Relaxed structures from a DFT study of these cases:
- a 2-atom Fe cluster on bare TiN(111), ending in Ti
- a single Fe adatom on bare TiN(111), ending in Ti
- a 3-atom Fe cluster on bare TiN(111), ending in Ti
- a 4-atom Fe cluster on bare TiN(111), ending in Ti
- a 5-atom Fe cluster on bare TiN(111), ending in Ti
- a 6-atom Fe cluster on bare TiN(111), ending in Ti

They can include metastable forms and reference structures, such as a clean host or a free molecule. Learned potentials proposed many of the starting structures, and made any amorphous part.

A slab (FeN36O12Ti48, net moment 2.7 μB), relaxed in PBEsol with the first 48 atoms held:
97
Lattice="10.3475 0 0 -5.1737 8.9612 0 0 0 26.7" pbc="T T F"
O 1.725 0 2
O 6.898 0 2
O -0.862 1.494 2
O 4.311 1.494 2
O 1.725 2.987 2
O 6.898 2.987 2
O -0.862 4.481 2
O 4.311 4.481 2
O -3.449 5.974 2
O 1.725 5.974 2
O -0.862 7.468 2
O 4.311 7.468 2
Ti 3.449 0 2.95
Ti 8.623 0 2.95
Ti 0.862 1.494 2.95
Ti 6.036 1.494 2.95
Ti -1.725 2.987 2.95
Ti 3.449 2.987 2.95
Ti 0.862 4.481 2.95
Ti 6.036 4.481 2.95
Ti -1.725 5.974 2.95
Ti 3.449 5.974 2.95
Ti -4.312 7.468 2.95
Ti 0.862 7.468 2.95
N 0 0 4.17
N 5.174 0 4.17
N 2.587 1.494 4.17
N 7.761 1.494 4.17
N 0 2.987 4.17
N 5.174 2.987 4.17
N -2.587 4.481 4.17
N 2.587 4.481 4.17
N 0 5.974 4.17
N 5.174 5.974 4.17
N -2.587 7.468 4.17
N 2.587 7.468 4.17
Ti 1.725 0 5.389
Ti 6.898 0 5.389
Ti -0.862 1.494 5.389
Ti 4.311 1.494 5.389
Ti 1.725 2.987 5.389
Ti 6.898 2.987 5.389
Ti -0.862 4.481 5.389
Ti 4.311 4.481 5.389
Ti -3.449 5.974 5.389
Ti 1.725 5.974 5.389
Ti -0.862 7.468 5.389
Ti 4.311 7.468 5.389
N 8.628 0.008 6.614
N 0.868 1.489 6.614
N 6.041 1.502 6.614
N -1.72 2.995 6.612
N 3.455 2.983 6.614
N 0.869 4.474 6.604
N 6.03 4.483 6.614
N -1.734 5.977 6.604
N 3.444 5.976 6.612
N 0.868 7.478 6.604
N 6.03 7.471 6.613
N -1.72 8.958 6.612
Ti 0.001 0 7.85
Ti 5.186 0.011 7.84
Ti 2.598 1.477 7.839
Ti 7.771 1.511 7.841
Ti 0.012 2.978 7.84
Ti 5.174 2.988 7.85
Ti 2.59 4.465 7.84
Ti 7.746 4.487 7.84
Ti 0 5.974 7.784
Ti 5.154 5.975 7.838
Ti -2.602 7.463 7.84
Ti 2.59 7.484 7.84
N -0.863 4.48 9.022
N 1.73 5.978 9.023
N -0.862 7.475 9.023
N 6.908 0.016 9.073
N -0.859 1.502 9.077
N 4.316 1.491 9.078
N 1.735 2.976 9.072
N 6.904 2.994 9.077
N 4.307 4.485 9.077
N 6.884 5.978 9.072
N 4.307 7.47 9.078
N -3.443 8.96 9.077
Ti 8.618 0.007 10.145
Ti 0.872 1.507 10.144
Ti 6.044 1.493 10.145
Ti 3.444 2.993 10.145
Ti 6.043 4.496 10.144
Ti -4.304 7.466 10.145
Ti -1.711 3.011 10.161
Ti 0.821 4.566 10.167
Ti -1.63 5.981 10.167
Ti 3.435 5.98 10.161
Ti 0.82 7.394 10.168
Ti -1.713 8.952 10.161
Fe -0.002 5.97 11.87

A slab (FeN36O12Ti48, net moment 3.5 μB), relaxed in PBEsol with the first 48 atoms held:
97
Lattice="10.3475 0 0 -5.1737 8.9612 0 0 0 26.7" pbc="T T F"
O 1.725 0 2
O 6.898 0 2
O -0.862 1.494 2
O 4.311 1.494 2
O 1.725 2.987 2
O 6.898 2.987 2
O -0.862 4.481 2
O 4.311 4.481 2
O -3.449 5.974 2
O 1.725 5.974 2
O -0.862 7.468 2
O 4.311 7.468 2
Ti 3.449 0 2.95
Ti 8.623 0 2.95
Ti 0.862 1.494 2.95
Ti 6.036 1.494 2.95
Ti -1.725 2.987 2.95
Ti 3.449 2.987 2.95
Ti 0.862 4.481 2.95
Ti 6.036 4.481 2.95
Ti -1.725 5.974 2.95
Ti 3.449 5.974 2.95
Ti -4.312 7.468 2.95
Ti 0.862 7.468 2.95
N 0 0 4.17
N 5.174 0 4.17
N 2.587 1.494 4.17
N 7.761 1.494 4.17
N 0 2.987 4.17
N 5.174 2.987 4.17
N -2.587 4.481 4.17
N 2.587 4.481 4.17
N 0 5.974 4.17
N 5.174 5.974 4.17
N -2.587 7.468 4.17
N 2.587 7.468 4.17
Ti 1.725 0 5.389
Ti 6.898 0 5.389
Ti -0.862 1.494 5.389
Ti 4.311 1.494 5.389
Ti 1.725 2.987 5.389
Ti 6.898 2.987 5.389
Ti -0.862 4.481 5.389
Ti 4.311 4.481 5.389
Ti -3.449 5.974 5.389
Ti 1.725 5.974 5.389
Ti -0.862 7.468 5.389
Ti 4.311 7.468 5.389
N 8.627 0.007 6.614
N 0.866 1.486 6.614
N 6.039 1.501 6.614
N -1.722 2.992 6.612
N 3.454 2.98 6.614
N 0.868 4.471 6.603
N 6.028 4.48 6.614
N -1.736 5.974 6.603
N 3.443 5.974 6.612
N 0.868 7.477 6.604
N 6.028 7.468 6.614
N -1.722 8.956 6.612
Ti 5.185 0.011 7.84
Ti 2.596 1.476 7.84
Ti 7.77 1.51 7.84
Ti 0.011 2.976 7.84
Ti 2.59 4.465 7.841
Ti 7.745 4.485 7.84
Ti 0 5.974 7.78
Ti 5.154 5.974 7.84
Ti -2.602 7.463 7.84
Ti 2.59 7.483 7.841
Ti 0 0 7.853
Ti 5.174 2.987 7.853
N -0.865 4.477 9.018
N 1.729 5.974 9.019
N -0.864 7.471 9.019
N 6.906 0.014 9.068
N -0.861 1.499 9.075
N 4.313 1.488 9.075
N 1.732 2.973 9.068
N 6.902 2.991 9.075
N 4.306 4.482 9.075
N 6.882 5.974 9.068
N 4.306 7.466 9.075
N -3.445 8.958 9.075
Ti 8.613 0.001 10.145
Ti 0.868 1.502 10.146
Ti 6.041 1.486 10.145
Ti 3.44 2.987 10.146
Ti 6.041 4.489 10.146
Ti -4.307 7.459 10.146
Ti -1.716 3.003 10.161
Ti 0.817 4.559 10.162
Ti -1.635 5.974 10.162
Ti 3.433 5.974 10.16
Ti 0.817 7.39 10.162
Ti -1.716 8.947 10.16
Fe -0.003 5.969 11.868

A slab (FeN36O12Ti48, net moment 5.3 μB), relaxed in r2SCAN+rVV10 with the first 48 atoms held:
97
Lattice="10.3475 0 0 -5.1737 8.9612 0 0 0 26.7" pbc="T T F"
O 1.725 0 2
O 6.898 0 2
O -0.862 1.494 2
O 4.311 1.494 2
O 1.725 2.987 2
O 6.898 2.987 2
O -0.862 4.481 2
O 4.311 4.481 2
O -3.449 5.974 2
O 1.725 5.974 2
O -0.862 7.468 2
O 4.311 7.468 2
Ti 3.449 0 2.95
Ti 8.623 0 2.95
Ti 0.862 1.494 2.95
Ti 6.036 1.494 2.95
Ti -1.725 2.987 2.95
Ti 3.449 2.987 2.95
Ti 0.862 4.481 2.95
Ti 6.036 4.481 2.95
Ti -1.725 5.974 2.95
Ti 3.449 5.974 2.95
Ti -4.312 7.468 2.95
Ti 0.862 7.468 2.95
N 0 0 4.17
N 5.174 0 4.17
N 2.587 1.494 4.17
N 7.761 1.494 4.17
N 0 2.987 4.17
N 5.174 2.987 4.17
N -2.587 4.481 4.17
N 2.587 4.481 4.17
N 0 5.974 4.17
N 5.174 5.974 4.17
N -2.587 7.468 4.17
N 2.587 7.468 4.17
Ti 1.725 0 5.389
Ti 6.898 0 5.389
Ti -0.862 1.494 5.389
Ti 4.311 1.494 5.389
Ti 1.725 2.987 5.389
Ti 6.898 2.987 5.389
Ti -0.862 4.481 5.389
Ti 4.311 4.481 5.389
Ti -3.449 5.974 5.389
Ti 1.725 5.974 5.389
Ti -0.862 7.468 5.389
Ti 4.311 7.468 5.389
N 8.626 0.005 6.63
N 0.865 1.489 6.63
N 6.038 1.498 6.63
N -1.723 2.99 6.628
N 3.452 2.983 6.63
N 0.866 4.475 6.622
N 6.031 4.481 6.63
N -1.731 5.974 6.622
N 3.446 5.974 6.629
N 0.866 7.474 6.622
N 6.031 7.468 6.63
N -1.723 8.959 6.629
Ti 0 5.974 7.82
Ti 0 0 7.879
Ti 5.18 0.005 7.87
Ti 2.593 1.483 7.866
Ti 7.767 1.505 7.866
Ti 0.007 2.982 7.87
Ti 5.174 2.987 7.879
Ti 2.588 4.473 7.87
Ti 7.753 4.484 7.87
Ti 5.161 5.974 7.866
Ti -2.594 7.465 7.87
Ti 2.588 7.476 7.87
N 1.729 0.001 9.09
N 6.907 0.016 9.087
N -0.865 1.497 9.09
N 4.309 1.491 9.09
N 1.734 2.971 9.087
N 6.902 2.986 9.09
N -0.863 4.479 9.06
N 4.31 4.485 9.09
N 1.727 5.974 9.06
N 6.88 5.974 9.087
N -0.863 7.47 9.06
N 4.31 7.464 9.09
Ti 0.858 1.496 10.213
Ti 6.032 1.492 10.213
Ti -1.719 2.996 10.223
Ti 3.45 2.992 10.213
Ti 0.841 4.517 10.2
Ti 6.04 4.478 10.213
Ti -1.683 5.974 10.2
Ti 3.439 5.974 10.223
Ti 0.841 7.432 10.2
Ti -4.307 7.471 10.213
Ti -1.719 8.952 10.223
Ti 3.45 8.956 10.213
Fe -0.001 5.972 12.096

A slab (FeN36O12Ti48, net moment 4.3 μB), relaxed in RPBE with the first 48 atoms held:
97
Lattice="10.3475 0 0 -5.1737 8.9612 0 0 0 26.7" pbc="T T F"
O 1.725 0 2
O 6.898 0 2
O -0.862 1.494 2
O 4.311 1.494 2
O 1.725 2.987 2
O 6.898 2.987 2
O -0.862 4.481 2
O 4.311 4.481 2
O -3.449 5.974 2
O 1.725 5.974 2
O -0.862 7.468 2
O 4.311 7.468 2
Ti 3.449 0 2.95
Ti 8.623 0 2.95
Ti 0.862 1.494 2.95
Ti 6.036 1.494 2.95
Ti -1.725 2.987 2.95
Ti 3.449 2.987 2.95
Ti 0.862 4.481 2.95
Ti 6.036 4.481 2.95
Ti -1.725 5.974 2.95
Ti 3.449 5.974 2.95
Ti -4.312 7.468 2.95
Ti 0.862 7.468 2.95
N 0 0 4.17
N 5.174 0 4.17
N 2.587 1.494 4.17
N 7.761 1.494 4.17
N 0 2.987 4.17
N 5.174 2.987 4.17
N -2.587 4.481 4.17
N 2.587 4.481 4.17
N 0 5.974 4.17
N 5.174 5.974 4.17
N -2.587 7.468 4.17
N 2.587 7.468 4.17
Ti 1.725 0 5.389
Ti 6.898 0 5.389
Ti -0.862 1.494 5.389
Ti 4.311 1.494 5.389
Ti 1.725 2.987 5.389
Ti 6.898 2.987 5.389
Ti -0.862 4.481 5.389
Ti 4.311 4.481 5.389
Ti -3.449 5.974 5.389
Ti 1.725 5.974 5.389
Ti -0.862 7.468 5.389
Ti 4.311 7.468 5.389
N 8.626 0.005 6.663
N 0.865 1.489 6.663
N 6.039 1.499 6.663
N -1.723 2.991 6.661
N 3.452 2.982 6.663
N 0.866 4.475 6.654
N 6.03 4.481 6.663
N -1.732 5.974 6.654
N 3.445 5.974 6.661
N 0.866 7.474 6.654
N 6.03 7.468 6.663
N -1.723 8.958 6.661
Ti 0 0 7.931
Ti 5.182 0.008 7.922
Ti 2.595 1.48 7.921
Ti 7.769 1.508 7.921
Ti 0.008 2.98 7.922
Ti 5.174 2.987 7.931
Ti 2.589 4.47 7.922
Ti 7.75 4.484 7.922
Ti 0 5.975 7.875
Ti 5.158 5.974 7.921
Ti -2.597 7.465 7.922
Ti 2.589 7.478 7.922
N -0.864 4.478 9.136
N 1.728 5.974 9.136
N -0.864 7.471 9.136
N 6.907 0.015 9.166
N -0.863 1.498 9.172
N 4.311 1.49 9.172
N 1.734 2.972 9.165
N 6.902 2.989 9.172
N 4.308 4.483 9.172
N 6.881 5.974 9.165
N 4.308 7.466 9.172
N -3.446 8.96 9.172
Ti 8.618 0 10.3
Ti 0.865 1.498 10.3
Ti 6.039 1.489 10.3
Ti -1.719 2.997 10.316
Ti 3.444 2.987 10.3
Ti 0.835 4.527 10.303
Ti 6.039 4.485 10.3
Ti -1.671 5.974 10.303
Ti 3.438 5.974 10.316
Ti 0.836 7.421 10.303
Ti -4.309 7.463 10.3
Ti -1.719 8.952 10.316
Fe -0.001 5.972 12.172

A slab (Fe2N36O12Ti48, net moment 0.8 μB), relaxed in PBEsol with the first 48 atoms held:
98
Lattice="10.3475 0 0 -5.1737 8.9612 0 0 0 26.7" pbc="T T F"
O 1.725 0 2
O 6.898 0 2
O -0.862 1.494 2
O 4.311 1.494 2
O 1.725 2.987 2
O 6.898 2.987 2
O -0.862 4.481 2
O 4.311 4.481 2
O -3.449 5.974 2
O 1.725 5.974 2
O -0.862 7.468 2
O 4.311 7.468 2
Ti 3.449 0 2.95
Ti 8.623 0 2.95
Ti 0.862 1.494 2.95
Ti 6.036 1.494 2.95
Ti -1.725 2.987 2.95
Ti 3.449 2.987 2.95
Ti 0.862 4.481 2.95
Ti 6.036 4.481 2.95
Ti -1.725 5.974 2.95
Ti 3.449 5.974 2.95
Ti -4.312 7.468 2.95
Ti 0.862 7.468 2.95
N 0 0 4.17
N 5.174 0 4.17
N 2.587 1.494 4.17
N 7.761 1.494 4.17
N 0 2.987 4.17
N 5.174 2.987 4.17
N -2.587 4.481 4.17
N 2.587 4.481 4.17
N 0 5.974 4.17
N 5.174 5.974 4.17
N -2.587 7.468 4.17
N 2.587 7.468 4.17
Ti 1.725 0 5.389
Ti 6.898 0 5.389
Ti -0.862 1.494 5.389
Ti 4.311 1.494 5.389
Ti 1.725 2.987 5.389
Ti 6.898 2.987 5.389
Ti -0.862 4.481 5.389
Ti 4.311 4.481 5.389
Ti -3.449 5.974 5.389
Ti 1.725 5.974 5.389
Ti -0.862 7.468 5.389
Ti 4.311 7.468 5.389
N 8.613 0.003 6.614
N 0.855 1.499 6.606
N 6.033 1.497 6.615
N 3.456 2.999 6.605
N 8.62 2.986 6.614
N 0.865 4.478 6.616
N 6.044 4.488 6.614
N -1.717 5.967 6.614
N 3.45 5.983 6.614
N -4.31 7.472 6.606
N 0.862 7.462 6.613
N -1.716 8.958 6.603
Ti 10.325 0.011 7.827
Ti 2.592 1.502 7.794
Ti 7.748 1.492 7.849
Ti -0.01 2.98 7.847
Ti 5.18 3.003 7.84
Ti 2.596 4.493 7.839
Ti 5.177 5.984 7.838
Ti -2.568 7.454 7.828
Ti 2.577 7.471 7.85
Ti 0.003 8.95 7.84
Ti -2.577 4.475 7.852
Ti 0.002 5.96 7.852
N 1.734 0.013 8.976
N 4.322 1.5 9.029
N 1.722 2.988 9.034
N 6.895 0.002 9.085
N 9.477 1.496 9.084
N 6.897 2.989 9.083
N -0.859 4.48 9.092
N 4.319 4.495 9.073
N -3.437 5.965 9.065
N 1.723 5.971 9.083
N -0.855 7.46 9.075
N 4.293 7.474 9.068
Ti 3.419 2.931 10.144
Ti 6.036 4.488 10.15
Ti 3.452 5.973 10.148
Ti -4.28 7.517 10.122
Ti 3.413 0.036 10.167
Ti 8.638 0.006 10.157
Ti 0.93 1.468 10.192
Ti 6.019 1.498 10.162
Ti -1.718 2.99 10.157
Ti 0.873 4.462 10.166
Ti -1.735 6.006 10.173
Ti 0.859 7.472 10.155
Fe 2.58 1.617 11.989
Fe -3.407 8.518 12.015

A slab (Fe2N36O12Ti48, net moment 0.6 μB), relaxed in PBEsol with the first 48 atoms held:
98
Lattice="10.3475 0 0 -5.1737 8.9612 0 0 0 26.7" pbc="T T F"
O 1.725 0 2
O 6.898 0 2
O -0.862 1.494 2
O 4.311 1.494 2
O 1.725 2.987 2
O 6.898 2.987 2
O -0.862 4.481 2
O 4.311 4.481 2
O -3.449 5.974 2
O 1.725 5.974 2
O -0.862 7.468 2
O 4.311 7.468 2
Ti 3.449 0 2.95
Ti 8.623 0 2.95
Ti 0.862 1.494 2.95
Ti 6.036 1.494 2.95
Ti -1.725 2.987 2.95
Ti 3.449 2.987 2.95
Ti 0.862 4.481 2.95
Ti 6.036 4.481 2.95
Ti -1.725 5.974 2.95
Ti 3.449 5.974 2.95
Ti -4.312 7.468 2.95
Ti 0.862 7.468 2.95
N 0 0 4.17
N 5.174 0 4.17
N 2.587 1.494 4.17
N 7.761 1.494 4.17
N 0 2.987 4.17
N 5.174 2.987 4.17
N -2.587 4.481 4.17
N 2.587 4.481 4.17
N 0 5.974 4.17
N 5.174 5.974 4.17
N -2.587 7.468 4.17
N 2.587 7.468 4.17
Ti 1.725 0 5.389
Ti 6.898 0 5.389
Ti -0.862 1.494 5.389
Ti 4.311 1.494 5.389
Ti 1.725 2.987 5.389
Ti 6.898 2.987 5.389
Ti -0.862 4.481 5.389
Ti 4.311 4.481 5.389
Ti -3.449 5.974 5.389
Ti 1.725 5.974 5.389
Ti -0.862 7.468 5.389
Ti 4.311 7.468 5.389
N 3.452 0.004 6.615
N 0.857 1.502 6.613
N 6.044 1.486 6.604
N -1.728 2.991 6.615
N 3.441 2.986 6.602
N 0.851 4.484 6.613
N 6.044 4.489 6.606
N -1.725 5.983 6.614
N 3.452 5.975 6.605
N -4.305 7.479 6.614
N 0.866 7.462 6.613
N 3.457 8.96 6.614
Ti 0.006 0.011 7.849
Ti 2.576 1.499 7.84
Ti 7.766 1.48 7.84
Ti 5.179 2.98 7.79
Ti -2.59 4.495 7.847
Ti 2.565 4.475 7.828
Ti 5.194 5.991 7.828
Ti -2.582 7.483 7.849
Ti 2.596 7.46 7.836
Ti 0.014 8.949 7.84
Ti -0.015 2.997 7.851
Ti -0.011 5.971 7.853
N 4.312 1.485 9.023
N 6.901 2.998 9.031
N 4.317 4.474 8.972
N 1.728 0.008 9.081
N -0.865 1.503 9.08
N 1.712 2.991 9.068
N -0.864 4.485 9.09
N -3.445 5.985 9.084
N 1.711 5.975 9.063
N -0.861 7.474 9.08
N 4.327 7.486 9.069
N 1.734 8.953 9.073
Ti 8.619 0.01 10.146
Ti 5.997 1.569 10.141
Ti 3.475 5.928 10.124
Ti 0.871 7.477 10.147
Ti 3.463 0.024 10.157
Ti 0.867 1.508 10.151
Ti 3.494 3.014 10.157
Ti 8.603 3 10.162
Ti 5.978 4.445 10.191
Ti 0.897 4.487 10.172
Ti -1.726 5.979 10.153
Ti 6.034 7.467 10.154
Fe 5.294 2.923 11.976
Fe 3.851 4.613 11.992

A slab (Fe2N36O12Ti48), relaxed in PBEsol with the first 48 atoms held:
98
Lattice="10.3475 0 0 -5.1737 8.9612 0 0 0 26.7" pbc="T T F"
O 1.725 0 2
O 6.898 0 2
O -0.862 1.494 2
O 4.311 1.494 2
O 1.725 2.987 2
O 6.898 2.987 2
O -0.862 4.481 2
O 4.311 4.481 2
O -3.449 5.974 2
O 1.725 5.974 2
O -0.862 7.468 2
O 4.311 7.468 2
Ti 3.449 0 2.95
Ti 8.623 0 2.95
Ti 0.862 1.494 2.95
Ti 6.036 1.494 2.95
Ti -1.725 2.987 2.95
Ti 3.449 2.987 2.95
Ti 0.862 4.481 2.95
Ti 6.036 4.481 2.95
Ti -1.725 5.974 2.95
Ti 3.449 5.974 2.95
Ti -4.312 7.468 2.95
Ti 0.862 7.468 2.95
N 0 0 4.17
N 5.174 0 4.17
N 2.587 1.494 4.17
N 7.761 1.494 4.17
N 0 2.987 4.17
N 5.174 2.987 4.17
N -2.587 4.481 4.17
N 2.587 4.481 4.17
N 0 5.974 4.17
N 5.174 5.974 4.17
N -2.587 7.468 4.17
N 2.587 7.468 4.17
Ti 1.725 0 5.389
Ti 6.898 0 5.389
Ti -0.862 1.494 5.389
Ti 4.311 1.494 5.389
Ti 1.725 2.987 5.389
Ti 6.898 2.987 5.389
Ti -0.862 4.481 5.389
Ti 4.311 4.481 5.389
Ti -3.449 5.974 5.389
Ti 1.725 5.974 5.389
Ti -0.862 7.468 5.389
Ti 4.311 7.468 5.389
N 3.452 0.002 6.616
N 0.856 1.499 6.615
N 6.042 1.484 6.606
N 3.44 2.983 6.602
N 8.619 2.989 6.617
N 0.85 4.481 6.615
N 6.043 4.487 6.606
N -1.725 5.981 6.616
N 3.45 5.974 6.606
N -4.306 7.478 6.615
N 0.864 7.459 6.615
N 3.456 8.958 6.615
Ti 2.577 1.498 7.842
Ti 7.766 1.481 7.842
Ti 5.176 2.98 7.79
Ti -2.588 4.494 7.849
Ti 2.566 4.476 7.828
Ti 5.191 5.992 7.828
Ti -2.582 7.481 7.849
Ti 2.595 7.46 7.838
Ti 0.012 8.951 7.844
Ti 0.006 0.008 7.852
Ti -0.014 2.995 7.854
Ti -0.009 5.97 7.855
N 4.31 1.481 9.026
N 6.899 2.992 9.027
N 4.313 4.472 8.971
N 1.726 0.005 9.08
N -0.866 1.5 9.079
N 1.712 2.987 9.068
N -0.866 4.481 9.09
N -3.445 5.984 9.081
N 1.71 5.972 9.062
N -0.862 7.471 9.079
N 4.324 7.482 9.069
N 1.732 8.951 9.07
Ti 8.614 0.005 10.148
Ti 5.997 1.558 10.14
Ti 3.469 5.925 10.122
Ti 3.456 0.013 10.16
Ti 0.863 1.501 10.157
Ti 3.489 3.01 10.159
Ti 8.597 2.992 10.169
Ti 5.975 4.436 10.187
Ti 0.896 4.479 10.177
Ti -1.73 5.972 10.157
Ti 0.866 7.469 10.151
Ti 6.031 7.46 10.155
Fe 5.365 2.956 11.991
Fe 3.847 4.572 11.995

A slab (Fe2N36O12Ti48), relaxed in PBEsol with the first 48 atoms held:
98
Lattice="10.3475 0 0 -5.1737 8.9612 0 0 0 26.7" pbc="T T F"
O 1.725 0 2
O 6.898 0 2
O -0.862 1.494 2
O 4.311 1.494 2
O 1.725 2.987 2
O 6.898 2.987 2
O -0.862 4.481 2
O 4.311 4.481 2
O -3.449 5.974 2
O 1.725 5.974 2
O -0.862 7.468 2
O 4.311 7.468 2
Ti 3.449 0 2.95
Ti 8.623 0 2.95
Ti 0.862 1.494 2.95
Ti 6.036 1.494 2.95
Ti -1.725 2.987 2.95
Ti 3.449 2.987 2.95
Ti 0.862 4.481 2.95
Ti 6.036 4.481 2.95
Ti -1.725 5.974 2.95
Ti 3.449 5.974 2.95
Ti -4.312 7.468 2.95
Ti 0.862 7.468 2.95
N 0 0 4.17
N 5.174 0 4.17
N 2.587 1.494 4.17
N 7.761 1.494 4.17
N 0 2.987 4.17
N 5.174 2.987 4.17
N -2.587 4.481 4.17
N 2.587 4.481 4.17
N 0 5.974 4.17
N 5.174 5.974 4.17
N -2.587 7.468 4.17
N 2.587 7.468 4.17
Ti 1.725 0 5.389
Ti 6.898 0 5.389
Ti -0.862 1.494 5.389
Ti 4.311 1.494 5.389
Ti 1.725 2.987 5.389
Ti 6.898 2.987 5.389
Ti -0.862 4.481 5.389
Ti 4.311 4.481 5.389
Ti -3.449 5.974 5.389
Ti 1.725 5.974 5.389
Ti -0.862 7.468 5.389
Ti 4.311 7.468 5.389
N 0.862 1.492 6.605
N 6.025 1.493 6.605
N -1.723 2.998 6.601
N 3.44 2.991 6.615
N 0.869 4.491 6.615
N 6.036 4.477 6.616
N -1.716 5.977 6.616
N 3.455 5.971 6.618
N -4.306 7.458 6.615
N 0.866 7.471 6.617
N -1.731 8.957 6.616
N 3.451 8.952 6.606
Ti 5.16 0.002 7.841
Ti 2.576 1.49 7.838
Ti 7.752 1.494 7.79
Ti 0.008 3.008 7.827
Ti 5.157 2.983 7.842
Ti -2.579 4.488 7.841
Ti 5.183 5.962 7.848
Ti 2.6 7.464 7.849
Ti 5.18 8.937 7.828
Ti 2.587 4.491 7.857
Ti 0.015 5.983 7.854
Ti -2.582 7.458 7.852
N 9.477 1.496 8.97
N 6.886 2.995 9.024
N 1.729 8.958 9.029
N 4.299 1.493 9.07
N 1.729 3 9.065
N -0.855 4.492 9.068
N 4.313 4.478 9.08
N -3.446 5.971 9.082
N 1.727 5.977 9.091
N -0.854 7.468 9.079
N 4.318 7.46 9.081
N -3.442 8.941 9.067
Ti 3.458 0.005 10.146
Ti 0.81 1.499 10.121
Ti 6.111 1.496 10.14
Ti 8.616 0.076 10.19
Ti 8.624 2.943 10.154
Ti 3.448 2.982 10.152
Ti 0.843 4.451 10.179
Ti 6.044 4.465 10.159
Ti -1.718 5.969 10.155
Ti 3.45 5.98 10.156
Ti -4.316 7.475 10.155
Ti 0.88 7.486 10.168
Fe 7.633 1.361 11.995
Fe -0.557 1.884 11.993

A slab (Fe2N36O12Ti48, net moment 1.6 μB), relaxed in r2SCAN+rVV10 with the first 48 atoms held:
98
Lattice="10.3475 0 0 -5.1737 8.9612 0 0 0 26.7" pbc="T T F"
O 1.725 0 2
O 6.898 0 2
O -0.862 1.494 2
O 4.311 1.494 2
O 1.725 2.987 2
O 6.898 2.987 2
O -0.862 4.481 2
O 4.311 4.481 2
O -3.449 5.974 2
O 1.725 5.974 2
O -0.862 7.468 2
O 4.311 7.468 2
Ti 3.449 0 2.95
Ti 8.623 0 2.95
Ti 0.862 1.494 2.95
Ti 6.036 1.494 2.95
Ti -1.725 2.987 2.95
Ti 3.449 2.987 2.95
Ti 0.862 4.481 2.95
Ti 6.036 4.481 2.95
Ti -1.725 5.974 2.95
Ti 3.449 5.974 2.95
Ti -4.312 7.468 2.95
Ti 0.862 7.468 2.95
N 0 0 4.17
N 5.174 0 4.17
N 2.587 1.494 4.17
N 7.761 1.494 4.17
N 0 2.987 4.17
N 5.174 2.987 4.17
N -2.587 4.481 4.17
N 2.587 4.481 4.17
N 0 5.974 4.17
N 5.174 5.974 4.17
N -2.587 7.468 4.17
N 2.587 7.468 4.17
Ti 1.725 0 5.389
Ti 6.898 0 5.389
Ti -0.862 1.494 5.389
Ti 4.311 1.494 5.389
Ti 1.725 2.987 5.389
Ti 6.898 2.987 5.389
Ti -0.862 4.481 5.389
Ti 4.311 4.481 5.389
Ti -3.449 5.974 5.389
Ti 1.725 5.974 5.389
Ti -0.862 7.468 5.389
Ti 4.311 7.468 5.389
N 3.451 0.003 6.63
N 0.86 1.498 6.632
N 6.04 1.487 6.621
N 3.442 2.985 6.62
N 8.62 2.989 6.632
N 0.852 4.481 6.63
N 6.041 4.485 6.623
N -1.725 5.978 6.632
N 3.451 5.973 6.62
N -4.306 7.476 6.63
N 0.862 7.46 6.629
N 3.455 8.96 6.629
Ti 5.171 2.986 7.83
Ti 0.003 0.004 7.878
Ti 2.585 1.497 7.873
Ti 7.766 1.485 7.865
Ti -0.012 2.994 7.877
Ti -2.589 4.486 7.877
Ti 2.57 4.476 7.854
Ti -0.005 5.969 7.882
Ti 5.188 5.988 7.856
Ti -2.583 7.479 7.873
Ti 2.592 7.465 7.858
Ti 0.007 8.951 7.865
N 4.309 4.48 9.022
N 1.727 0.004 9.096
N -0.862 1.499 9.097
N 4.313 1.48 9.06
N 1.714 2.988 9.088
N 6.897 2.992 9.055
N -0.866 4.479 9.109
N -3.445 5.985 9.093
N 1.71 5.971 9.081
N -0.864 7.469 9.094
N 4.326 7.483 9.085
N 1.734 8.945 9.079
Ti 3.455 0.008 10.224
Ti 8.618 0.004 10.215
Ti 0.867 1.5 10.221
Ti 6.02 1.524 10.173
Ti 3.476 3.009 10.221
Ti 8.597 2.985 10.233
Ti 0.889 4.477 10.237
Ti 5.993 4.454 10.239
Ti -1.735 5.975 10.221
Ti 3.448 5.957 10.165
Ti -4.307 7.466 10.221
Ti 0.862 7.469 10.215
Fe 3.674 4.505 12.145
Fe 5.505 2.963 12.152
